Relaxed structures from a DFT study of Cl on Te's site in free-standing monolayer GaTe

They can include metastable forms and reference structures, such as a clean host or a free molecule. Learned potentials proposed many of the starting structures, and made any amorphous part.

A slab (ClGa72Te71, charge +1), relaxed in rev-vdW-DF2:
144
Lattice="24.6431 0 0 -12.3216 21.3416 0 0 0 21" pbc="T T F"
Te 0 2.371 7.921
Te 4.141 2.363 7.986
Te 8.222 2.373 8.048
Te 16.421 2.373 8.049
Te 20.503 2.363 7.987
Te 6.17 5.933 8.046
Te 18.473 5.933 8.046
Te -2.063 5.96 7.986
Te 2.063 5.961 7.986
Te -4.112 9.49 8.048
Te 0 9.505 8.023
Te 4.113 9.49 8.048
Te -2.055 13.046 8.046
Te 2.055 13.046 8.046
Te -8.212 16.592 8.048
Te -4.104 16.595 8.046
Te 0 16.599 8.048
Te 4.104 16.595 8.046
Te 8.212 16.591 8.048
Te 12.322 16.588 8.045
Te -10.244 20.131 7.986
Te -6.143 20.146 8.024
Te 6.143 20.146 8.025
Te 10.244 20.131 7.986
Te -2.049 20.155 8.047
Te 2.049 20.155 8.047
Te 12.322 2.373 8.057
Te 10.271 5.929 8.057
Te 14.372 5.929 8.057
Te 8.217 9.487 8.057
Te 12.322 9.485 8.061
Te 16.426 9.487 8.056
Te -6.162 13.041 8.056
Te 6.162 13.041 8.057
Te 10.268 13.038 8.057
Te 14.376 13.038 8.056
Ga -2.055 3.557 9.156
Ga 2.056 3.557 9.156
Ga -12.322 21.339 9.156
Ga 12.322 0 9.332
Ga 6.171 3.561 9.313
Ga 10.272 3.561 9.338
Ga 14.371 3.561 9.338
Ga 18.473 3.561 9.312
Ga 0 7.13 9.272
Ga 4.116 7.119 9.313
Ga 8.224 7.119 9.335
Ga 12.322 7.116 9.341
Ga 16.419 7.119 9.335
Ga 20.527 7.119 9.312
Ga -2.055 10.677 9.32
Ga 2.055 10.677 9.32
Ga 6.166 10.672 9.337
Ga 10.27 10.669 9.341
Ga 14.373 10.669 9.34
Ga 18.476 10.672 9.337
Ga -4.107 14.227 9.331
Ga 0 14.229 9.327
Ga 4.107 14.228 9.332
Ga 8.216 14.221 9.337
Ga 12.322 14.217 9.334
Ga 16.427 14.222 9.336
Ga -6.155 17.78 9.32
Ga -2.053 17.784 9.328
Ga 2.053 17.784 9.328
Ga 6.155 17.779 9.321
Ga 10.267 17.774 9.312
Ga 14.376 17.774 9.312
Ga -8.2 21.333 9.272
Ga -4.1 21.339 9.321
Ga 4.1 21.339 9.321
Ga 8.2 21.333 9.273
Ga 2.172 3.624 11.614
Ga 22.469 3.626 11.614
Ga 12.322 21.207 11.614
Ga 0 7.128 11.727
Ga -8.202 21.334 11.727
Ga 8.203 21.334 11.728
Ga 8.216 -0.002 11.778
Ga 12.322 0 11.79
Ga 16.427 -0.002 11.778
Ga 6.157 3.565 11.774
Ga 10.266 3.56 11.795
Ga 14.377 3.56 11.796
Ga 18.486 3.565 11.773
Ga 4.112 7.106 11.773
Ga 8.221 7.118 11.792
Ga 12.321 7.115 11.799
Ga 16.422 7.118 11.792
Ga 20.531 7.106 11.773
Ga -2.053 10.673 11.777
Ga 2.053 10.673 11.777
Ga 6.163 10.667 11.795
Ga 10.269 10.67 11.798
Ga 14.374 10.67 11.798
Ga 18.48 10.667 11.794
Ga -4.107 14.227 11.788
Ga 0 14.227 11.785
Ga 4.107 14.227 11.789
Ga 8.219 14.228 11.795
Ga 12.322 14.22 11.792
Ga 16.425 14.228 11.794
Ga -6.159 17.784 11.777
Ga -2.054 17.784 11.785
Ga 2.054 17.784 11.785
Ga 6.159 17.783 11.778
Ga 10.277 17.785 11.773
Ga 14.366 17.785 11.773
Cl 0 2.37 12.415
Te 4.049 2.359 13.023
Te 20.594 2.359 13.024
Te -2.014 5.883 13.023
Te 2.014 5.882 13.023
Te 0 9.467 13.047
Te -10.287 20.213 13.023
Te -6.176 20.164 13.048
Te 6.177 20.165 13.047
Te 10.288 20.213 13.023
Te 8.194 2.368 13.062
Te 12.322 2.369 13.073
Te 16.45 2.368 13.062
Te 6.153 5.923 13.062
Te 10.265 5.927 13.078
Te 14.378 5.927 13.079
Te 18.491 5.924 13.061
Te -4.094 9.469 13.061
Te 4.094 9.469 13.061
Te 8.212 9.483 13.078
Te 12.322 9.485 13.079
Te 16.431 9.483 13.078
Te -6.159 13.043 13.072
Te -2.052 13.037 13.065
Te 2.052 13.037 13.065
Te 6.159 13.043 13.072
Te 10.269 13.045 13.078
Te 14.375 13.045 13.078
Te -8.222 16.618 13.061
Te -4.111 16.602 13.065
Te 0 16.598 13.065
Te 4.111 16.602 13.066
Te 8.222 16.618 13.062
Te 12.321 16.609 13.061
Te -2.058 20.157 13.066
Te 2.059 20.157 13.066

A slab (ClGa72Te71, net moment 1 μB), relaxed in rev-vdW-DF2:
144
Lattice="24.6431 0 0 -12.3216 21.3416 0 0 0 21" pbc="T T F"
Te 0 2.417 7.884
Te -10.238 20.121 7.916
Te 10.237 20.121 7.915
Te 4.12 2.362 8.003
Te 8.214 2.372 8.046
Te 16.429 2.372 8.046
Te 20.523 2.362 8.002
Te 6.166 5.93 8.037
Te 18.477 5.93 8.037
Te -2.063 5.972 7.969
Te 2.062 5.972 7.97
Te -4.115 9.5 8.032
Te 0 9.516 8.013
Te 4.115 9.499 8.032
Te -2.059 13.057 8.04
Te 2.058 13.057 8.04
Te -4.113 16.602 8.049
Te 0 16.606 8.044
Te 4.113 16.602 8.049
Te -6.153 20.148 8.04
Te 6.153 20.147 8.04
Te -2.052 20.158 8.043
Te 2.052 20.158 8.043
Te 12.321 2.372 8.059
Te 10.27 5.926 8.055
Te 14.373 5.926 8.055
Te 8.219 9.487 8.054
Te 12.322 9.484 8.063
Te 16.424 9.487 8.054
Te -6.167 13.046 8.051
Te 6.166 13.046 8.051
Te 10.272 13.042 8.066
Te 14.371 13.042 8.066
Te -8.239 16.602 8.084
Te 8.238 16.601 8.084
Te 12.321 16.599 8.092
Ga 0 0.006 9.164
Ga -2.033 3.574 9.167
Ga 2.033 3.574 9.168
Ga 6.153 3.556 9.309
Ga 10.264 3.555 9.333
Ga 14.379 3.555 9.332
Ga 18.491 3.555 9.309
Ga -4.109 7.125 9.294
Ga -0.001 7.135 9.259
Ga 4.109 7.125 9.295
Ga 8.216 7.115 9.326
Ga 12.322 7.112 9.336
Ga 16.427 7.115 9.326
Ga -6.165 10.677 9.325
Ga -2.058 10.684 9.305
Ga 2.058 10.684 9.305
Ga 6.165 10.677 9.325
Ga 10.269 10.673 9.34
Ga 14.373 10.673 9.341
Ga -4.114 14.234 9.327
Ga 0 14.235 9.318
Ga 4.113 14.234 9.327
Ga 8.217 14.229 9.342
Ga 16.425 14.229 9.342
Ga -6.172 17.779 9.331
Ga -2.057 17.788 9.323
Ga 2.057 17.788 9.323
Ga 6.172 17.779 9.33
Ga -8.248 21.314 9.268
Ga -4.108 21.338 9.321
Ga 0 21.337 9.328
Ga 4.108 21.338 9.32
Ga 8.247 21.315 9.267
Ga 12.322 14.226 9.354
Ga -10.3 17.845 9.359
Ga 10.299 17.845 9.359
Ga 12.322 20.283 11.388
Ga -2.064 3.628 11.625
Ga 2.064 3.627 11.626
Ga 0 7.14 11.717
Ga -8.261 21.31 11.729
Ga 8.262 21.309 11.728
Ga 6.119 3.551 11.768
Ga 10.253 3.552 11.79
Ga 14.39 3.552 11.79
Ga 18.524 3.551 11.767
Ga -4.102 7.11 11.753
Ga 4.102 7.11 11.754
Ga 8.21 7.108 11.783
Ga 12.322 7.107 11.793
Ga 16.433 7.108 11.783
Ga -6.155 10.662 11.782
Ga -2.055 10.68 11.762
Ga 2.056 10.68 11.762
Ga 6.155 10.662 11.782
Ga 10.268 10.667 11.798
Ga 14.376 10.667 11.798
Ga -8.205 14.209 11.797
Ga -4.111 14.232 11.784
Ga 0 14.233 11.775
Ga 4.111 14.232 11.784
Ga 8.205 14.209 11.797
Ga 12.322 14.222 11.81
Ga -10.242 17.794 11.828
Ga -6.163 17.782 11.787
Ga -2.054 17.787 11.78
Ga 2.054 17.787 11.78
Ga 6.163 17.782 11.787
Ga 10.243 17.794 11.828
Ga -4.114 21.335 11.776
Ga 0 21.337 11.784
Ga 4.114 21.335 11.776
Cl 0.001 2.567 12.454
Te 4.002 2.361 12.991
Te 20.642 2.361 12.99
Te -2.02 5.916 13.009
Te 2.021 5.916 13.009
Te 6.14 5.92 13.046
Te 18.504 5.92 13.045
Te -4.091 9.469 13.045
Te 0 9.485 13.028
Te 4.091 9.47 13.045
Te -6.187 20.174 13.034
Te 6.187 20.174 13.033
Te 8.177 2.368 13.053
Te 12.322 2.369 13.06
Te 16.466 2.368 13.052
Te 10.261 5.923 13.067
Te 14.383 5.923 13.067
Te 8.205 9.476 13.065
Te 12.322 9.475 13.073
Te 16.438 9.476 13.064
Te -6.147 13.024 13.069
Te -2.052 13.042 13.051
Te 2.052 13.042 13.052
Te 6.148 13.024 13.069
Te 10.263 13.033 13.082
Te 14.38 13.033 13.082
Te -8.181 16.565 13.083
Te -4.103 16.605 13.063
Te 0 16.602 13.056
Te 4.103 16.605 13.063
Te 8.181 16.565 13.083
Te 12.322 16.603 13.07
Te -10.245 20.169 13.116
Te -2.058 20.159 13.061
Te 2.058 20.159 13.061
Te 10.245 20.169 13.116

A slab (ClGa72Te71, charge -1), relaxed in rev-vdW-DF2:
144
Lattice="24.6431 0 0 -12.3216 21.3416 0 0 0 21" pbc="T T F"
Te 0 2.311 7.646
Te -2.023 5.983 7.653
Te 2.023 5.984 7.652
Te -4.102 9.503 7.738
Te 0 9.547 7.719
Te 4.102 9.504 7.738
Te -2.059 13.091 7.748
Te 2.059 13.091 7.748
Te 4.074 2.356 7.757
Te 8.186 2.375 7.805
Te 12.322 2.379 7.814
Te 16.457 2.375 7.804
Te 20.569 2.356 7.759
Te 6.141 5.912 7.756
Te 10.26 5.909 7.791
Te 14.383 5.909 7.791
Te 18.502 5.912 7.756
Te 8.207 9.465 7.763
Te 12.322 9.458 7.776
Te 16.436 9.465 7.763
Te -6.16 13.048 7.758
Te 6.16 13.048 7.757
Te 10.266 13.017 7.772
Te 14.377 13.017 7.772
Te -8.22 16.6 7.774
Te -4.122 16.631 7.785
Te 0 16.636 7.777
Te 4.122 16.631 7.785
Te 8.22 16.6 7.774
Te 12.322 16.567 7.77
Te -6.19 20.167 7.783
Te -2.064 20.179 7.79
Te 2.063 20.179 7.79
Te 6.189 20.167 7.782
Te -10.341 20.167 7.908
Te 10.34 20.167 7.908
Ga -1.998 3.599 8.995
Ga 1.999 3.601 8.993
Ga -4.061 7.107 8.985
Ga 4.061 7.108 8.985
Ga 8.185 7.091 9.044
Ga 16.458 7.091 9.044
Ga 0 7.159 8.985
Ga 10.26 10.642 9.044
Ga 14.383 10.642 9.044
Ga -6.152 10.668 9.026
Ga -2.053 10.708 9.006
Ga 2.053 10.708 9.006
Ga 6.152 10.669 9.026
Ga 8.215 14.222 9.04
Ga 12.322 14.202 9.048
Ga 16.428 14.222 9.04
Ga -4.117 14.251 9.038
Ga 0 14.258 9.034
Ga 4.117 14.251 9.038
Ga 4.084 0.01 9.087
Ga 8.186 0.001 9.069
Ga 12.321 0.003 9.073
Ga 16.457 0.001 9.069
Ga 20.558 0.009 9.088
Ga 6.094 3.543 9.059
Ga 10.244 3.543 9.08
Ga 14.399 3.543 9.08
Ga 18.549 3.543 9.06
Ga 12.322 7.088 9.06
Ga -6.185 17.806 9.065
Ga -2.061 17.809 9.059
Ga 2.06 17.809 9.059
Ga 6.185 17.806 9.065
Ga 10.282 17.751 9.074
Ga 14.361 17.751 9.074
Ga 0 0.148 9.231
Ga -1.347 3.672 11.403
Ga 1.355 3.674 11.401
Ga -4.04 7.09 11.444
Ga 4.041 7.091 11.444
Ga 4.031 0.041 11.541
Ga 8.172 0.009 11.527
Ga 12.321 0.008 11.529
Ga 16.471 0.009 11.527
Ga 20.611 0.041 11.542
Ga 5.925 3.524 11.515
Ga 10.208 3.54 11.539
Ga 14.435 3.54 11.539
Ga 18.718 3.523 11.515
Ga 8.168 7.075 11.501
Ga 12.322 7.079 11.517
Ga 16.476 7.075 11.501
Ga 0 7.221 11.458
Ga 10.255 10.628 11.5
Ga 14.389 10.628 11.5
Ga -6.139 10.652 11.482
Ga -2.058 10.72 11.462
Ga 2.058 10.72 11.462
Ga 6.139 10.652 11.482
Ga 8.2 14.192 11.496
Ga 12.322 14.176 11.505
Ga 16.443 14.192 11.497
Ga -4.119 14.256 11.495
Ga 0 14.26 11.492
Ga 4.119 14.256 11.495
Ga 10.262 17.684 11.52
Ga 14.38 17.685 11.521
Ga -6.195 17.818 11.525
Ga -2.063 17.813 11.516
Ga 2.062 17.813 11.516
Ga 6.195 17.818 11.525
Ga 12.32 21.252 11.736
Te 3.712 2.449 12.657
Te 20.931 2.449 12.656
Te -1.984 5.97 12.744
Te 1.985 5.971 12.744
Te -4.075 9.472 12.73
Te 4.075 9.473 12.73
Te 0 9.575 12.741
Te 8.086 2.385 12.774
Te 12.321 2.38 12.794
Te 16.557 2.385 12.775
Te 6.082 5.918 12.755
Te 10.241 5.921 12.79
Te 14.402 5.921 12.79
Te 18.561 5.918 12.755
Te 8.186 9.456 12.766
Te 12.322 9.458 12.779
Te 16.457 9.456 12.766
Te -6.145 13.017 12.768
Te 6.145 13.017 12.768
Te 10.256 12.998 12.771
Te 14.387 12.998 12.772
Te -2.061 13.079 12.762
Te 2.06 13.08 12.761
Te -8.197 16.537 12.799
Te 8.196 16.537 12.799
Te 12.321 16.518 12.81
Te -4.124 16.625 12.778
Te 0 16.625 12.78
Te 4.123 16.625 12.778
Te -10.222 20.007 12.825
Te 10.221 20.006 12.825
Te -6.206 20.19 12.808
Te -2.071 20.18 12.797
Te 2.071 20.18 12.797
Te 6.205 20.189 12.809
Cl -0.005 1.547 13.354
